CaAu2Se2 (P-3m1)

This crystal was built from CaAg2Se2 (P-3m1; itself a constructed crystal) by replacing Ag by Au.

Method
r2SCAN: meta-GGA DFT (VASP), gave the structure
PBEsol: plane-wave DFT (GPAW), relaxed for itself
PET-OMAD-S: machine-learned potential, relaxed for itself
revM06: hybrid DFT (VASP), at the r2SCAN geometry

Computing times, on virtual CPUs of a shared Intel Xeon server
Method | k-points | One run
r2SCAN (VASP) | 7×7×4 | not given
r2SCAN (GPAW) | 7×7×4 | 78 s on 2 CPUs
PBEsol (GPAW) | 7×7×4 | 41 s on 2 CPUs
r2SCAN+D3(BJ) (GPAW) | 7×7×4 | 85 s on 2 CPUs
revM06 (VASP) | 4×4×2 | not given
HSE06 (VASP) | 4×4×2 | not given
PET-OMAD-S | n/a | under 1 s on 1 CPU
One run is the wall time to compute the 5-atom cell from scratch, at fixed geometry with those k-points, plus any analysis of its bands, orbitals and charges, which differs between methods. Semilocal runs correct the energies, forces and stresses of HSE06 (VASP) for a coarse k-mesh, and a single run's time leaves them out.

A machine-learned potential finds that this structure, once disturbed, distorts and gains at least 15 meV per atom. revM06 is a global hybrid meta-GGA of the Minnesota family, with many parameters that were fitted to molecules. revM06 typically makes a semiconductor's gap 1.3 eV too wide.

Properties
Band gap (eV): r2SCAN gives 0.00, PBEsol gives 0.00, revM06 gives 0.58
Formation energy (eV/atom): r2SCAN gives −0.750, PBEsol gives −0.638, PET-OMAD-S gives −0.625
Volume per atom (Å³): r2SCAN gives 24.49, PBEsol gives 23.53, PET-OMAD-S gives 23.63
Bulk modulus (GPa): PET-OMAD-S gives 50

It has no band gap in r2SCAN.

Stability
At 0 K, PET-OMAD-S finds a vibration that is very soft or unstable.

Structure
The crystal is trigonal (P-3m1). Its primitive cell in fractional coordinates:
a, b, c = 4.415, 4.415, 7.255 Å; α, β, γ = 90°, 90°, 120°
Ca 0 0 0
Se 0.3333 0.6667 0.7447
Se 0.6667 0.3333 0.2553
Au 0.3333 0.6667 0.2759
Au 0.6667 0.3333 0.7241